Relaxed point defects in HfTi2O6 (P-31m)

Each is one defect in a periodic cell, named by the atoms that it adds and removes. Nearby atoms may have rearranged, and its site needn't be the most stable one. Unless it was free, the lattice is the bulk crystal's, which may come from another functional.

One O vacancy (Hf8O47Ti16, net moment 2 μB), relaxed in r2SCAN:
71
Lattice="-10.0213 0 0 5.0106 -8.6787 0 -22.5479 4.3393 9.0675" pbc="T T T"
Hf -2.474 -4.357 0.029
Hf -7.472 -4.328 0.023
Hf -5.016 0.003 0.061
O -8.302 -5.823 1.145
O -3.294 -2.858 1.142
O -5.801 -7.231 1.208
O -3.294 -5.885 1.24
O -5.761 -4.376 1.206
O -0.752 -4.307 1.216
O -8.305 -2.803 1.243
O -10.81 -1.458 1.213
O -3.297 -0.004 1.235
O -0.87 -7.203 1.282
O -5.883 -1.477 1.28
Ti -5.01 -5.821 2.181
Ti -10.02 -2.869 2.199
Ti -7.555 -7.231 2.326
Ti -9.836 -5.776 2.273
Ti -4.832 -2.903 2.259
Ti -12.553 -1.455 2.32
Ti -2.349 -7.036 2.513
Ti -7.372 -1.647 2.512
O -6.609 -5.844 3.341
O -14.194 -4.369 3.312
O -9.166 -4.315 3.323
O -11.628 -2.843 3.341
O -9.099 -1.42 3.286
O -16.758 -0.005 3.332
O -9.095 1.428 3.283
O -11.604 -5.755 3.435
O -6.587 -2.921 3.437
O -14.166 -1.482 3.414
O -11.692 0 3.351
O -14.176 1.459 3.416
Hf -10.038 0.028 4.502
Hf -17.54 -4.444 4.582
Hf -12.568 -4.239 4.584
Hf -14.999 -0.031 4.581
O -10.817 -4.34 5.737
O -20.919 -1.482 5.744
O -18.417 -5.84 5.787
O -13.396 -5.813 5.772
O -15.806 -4.34 5.783
O -18.398 -2.879 5.766
O -13.414 -2.832 5.797
O -15.899 -1.508 5.805
O -18.321 -0.011 5.777
O -13.317 0.004 5.803
O -20.903 1.503 5.778
O -15.921 1.479 5.762
Ti -20.089 -2.843 6.733
Ti -17.555 -1.449 6.803
Ti -25.136 2.848 6.752
Ti -20.031 2.895 6.789
Ti -15.067 -2.91 6.886
Ti -22.573 -1.436 6.864
Ti -17.568 1.419 6.862
Ti -22.549 1.454 6.884
O -24.311 -4.342 7.945
O -19.381 -4.343 7.851
O -21.701 -2.854 7.858
O -16.697 -2.884 7.912
O -24.182 -1.511 7.901
O -19.192 -1.506 7.855
O -26.776 -0.012 7.88
O -21.753 0.009 7.886
O -24.202 1.498 7.872
O -19.178 1.506 7.88
O -26.718 2.85 7.867
O -21.706 2.876 7.899
Hf -17.812 -4.348 8.931
